Relaxed surfaces of Pd2CdIn2 (P-3m1)

Miller indices refer to the conventional cell with roughly a = 4.6 Å, c = 5.6 Å. A slab's termination, or an adsorbate's site, needn't be the most stable one. Unless it was free, the lattice is the bulk crystal's, which may come from another functional.

A (01-11) slab (5 Cd, 10 In and 10 Pd atoms), relaxed in r2SCAN:
25
Lattice="4.5597 0 0 -2.2798 6.7807 0 0 0 29.275" pbc="T T F"
In 2.28 3.913 7.47
Pd 0 5.36 7.829
Cd 0 0.136 7.998
Pd 2.28 1.49 8.811
In 0 3.031 9.275
In 0 6.016 10.447
Pd 0 0.786 10.857
Cd 2.28 2.281 11.443
Pd 0 3.759 11.987
In 2.28 5.367 12.472
In 0 1.514 13.611
Pd 2.28 3.12 14.067
Cd 0 4.599 14.637
Pd 2.28 6.079 15.208
In 2.28 0.904 15.664
In 2.28 3.832 16.803
Pd 0 5.439 17.288
Cd 0 0.136 17.832
Pd 2.28 1.632 18.418
In 0 3.182 18.828
In 0 6.167 20
Pd 0 0.927 20.463
Cd 2.28 2.282 21.277
Pd 0 3.838 21.446
In 2.28 5.285 21.805

A (0001) slab (3 Cd, 6 In and 6 Pd atoms), relaxed in r2SCAN:
15
Lattice="4.5597 0 0 -2.2798 3.9488 0 0 0 29.2262" pbc="T T F"
In 0 2.633 7.276
Pd 2.28 1.316 8.245
Cd 0 0 9.127
Pd 0 2.633 10.05
In 2.28 1.316 10.998
In 0 2.633 12.746
Pd 2.28 1.316 13.726
Cd 0 0 14.613
Pd 0 2.633 15.5
In 2.28 1.316 16.48
In 0 2.633 18.228
Pd 2.28 1.316 19.177
Cd 0 0 20.099
Pd 0 2.633 20.981
In 2.28 1.316 21.95

A (11-20) slab (6 Cd, 12 In and 12 Pd atoms), relaxed in r2SCAN:
30
Lattice="5.5123 0 0 0 7.8975 0 0 0 25.7791" pbc="T T F"
Cd 0 0 7.069
In 1.899 2.67 7.157
In 3.614 5.227 7.157
Pd 4.66 2.638 7.303
Pd 0.852 5.26 7.303
Pd 0.862 1.289 9.427
Pd 4.651 6.608 9.427
In 3.588 1.327 9.472
Cd 0 3.949 9.531
In 1.924 6.57 9.472
Cd 0 0 11.732
In 1.899 2.629 11.742
In 3.613 5.268 11.742
Pd 4.636 2.623 11.771
Pd 0.877 5.275 11.771
Pd 0.877 1.326 14.008
In 3.613 1.32 14.038
Cd 0 3.949 14.048
In 1.899 6.578 14.038
Pd 4.636 6.571 14.008
Cd 0 0 16.248
In 1.924 2.621 16.307
In 3.588 5.276 16.307
Pd 4.651 2.66 16.352
Pd 0.862 5.238 16.352
Pd 0.852 1.311 18.476
Pd 4.66 6.586 18.476
In 3.614 1.279 18.622
In 1.899 6.619 18.622
Cd 0 3.949 18.711

A (10-10) slab (4 Cd, 8 In and 8 Pd atoms), relaxed in r2SCAN with the first 7 atoms held:
20
Lattice="4.5597 0 0 0 5.5123 0 0 0 28.8588" pbc="T T F"
Pd 0 0.867 12.455
In 0 3.601 12.455
In 2.28 1.911 13.771
Pd 2.28 4.645 13.771
Cd 0 0 15.088
Pd 2.28 0.867 16.404
In 2.28 3.601 16.404
Cd 0 0.175 7.196
Pd 2.28 0.809 8.526
In 2.28 3.544 8.461
In 0 1.899 9.848
Pd 0 4.626 9.785
Cd 2.28 5.469 11.142
Pd 0 4.622 17.728
In 0 1.895 17.78
Cd 2.28 0.015 19.005
Pd 0 0.856 20.436
In 0 3.627 20.442
Pd 2.28 4.611 21.523
In 2.28 1.859 21.605

A (02-21) slab (12 Cd, 24 In and 24 Pd atoms), relaxed in r2SCAN:
60
Lattice="4.5597 0 0 0 23.4209 0 0 0 25.5325" pbc="T T F"
Cd 0 0.133 7.175
In 2.28 3.941 7.519
In 0 15.678 7.57
Pd 2.28 1.227 8.196
Pd 0 5.249 8.281
Pd 0 13.008 8.301
Pd 2.28 16.942 8.297
Cd 2.28 6.703 8.861
Cd 0 18.425 8.878
In 0 10.352 9.05
In 2.28 14.284 9.005
In 0 2.642 9.073
In 2.28 22.016 9.054
Pd 2.28 11.714 9.884
Pd 0 0.019 9.989
Pd 0 7.788 10
Pd 2.28 19.481 10.013
Cd 2.28 1.287 10.937
In 2.28 9.183 10.868
In 0 20.882 10.907
In 0 5.199 10.986
Cd 0 12.966 10.973
In 2.28 16.876 10.99
Pd 2.28 6.594 11.793
Pd 2.28 14.294 11.833
Pd 0 18.287 11.797
Pd 0 2.584 11.852
In 2.28 4.016 12.721
Cd 0 7.882 12.756
In 2.28 11.691 12.759
In 0 15.725 12.774
Cd 2.28 19.533 12.777
In 0 23.4 12.811
Pd 2.28 1.411 13.68
Pd 2.28 9.129 13.736
Pd 0 13.121 13.699
Pd 0 20.821 13.74
In 0 10.54 14.543
In 2.28 22.217 14.546
Cd 0 2.708 14.595
In 2.28 6.533 14.625
Cd 2.28 14.45 14.56
In 0 18.232 14.664
Pd 2.28 3.976 15.544
Pd 0 7.935 15.519
Pd 2.28 19.627 15.533
Pd 0 15.701 15.649
In 2.28 1.352 16.459
In 0 5.399 16.479
In 0 13.131 16.527
In 2.28 17.063 16.483
Cd 2.28 8.99 16.655
Cd 0 20.712 16.671
Pd 0 10.474 17.235
Pd 2.28 14.407 17.232
Pd 0 2.767 17.337
Pd 2.28 22.166 17.251
In 0 0.053 18.013
In 2.28 11.738 17.963
Cd 2.28 3.861 18.357

A (01-12) slab (6 Cd, 12 In and 12 Pd atoms), relaxed in r2SCAN:
30
Lattice="4.5597 0 0 0 9.631 0 0 0 25.8007" pbc="T T F"
Cd 0 9.607 7.07
In 0 3.155 7.21
In 0 6.539 7.318
Pd 2.28 8.072 7.334
Pd 2.28 1.541 7.426
Pd 0 1.601 9.502
Pd 0 4.801 9.486
In 2.28 6.427 9.473
Cd 2.28 3.224 9.562
In 2.28 9.589 9.59
Cd 0 6.47 11.737
In 0 0.085 11.75
In 0 3.225 11.802
Pd 2.28 4.891 11.76
Pd 2.28 8.057 11.811
Pd 0 1.668 14.04
In 2.28 3.334 13.998
Pd 0 8.133 13.99
Cd 2.28 0.089 14.064
In 2.28 6.474 14.051
Cd 0 3.335 16.238
In 0 6.601 16.211
In 0 0.133 16.327
Pd 2.28 1.758 16.315
Pd 2.28 4.958 16.298
Pd 0 5.018 18.375
In 2.28 0.02 18.482
Pd 0 8.118 18.467
In 2.28 3.404 18.591
Cd 2.28 6.584 18.731
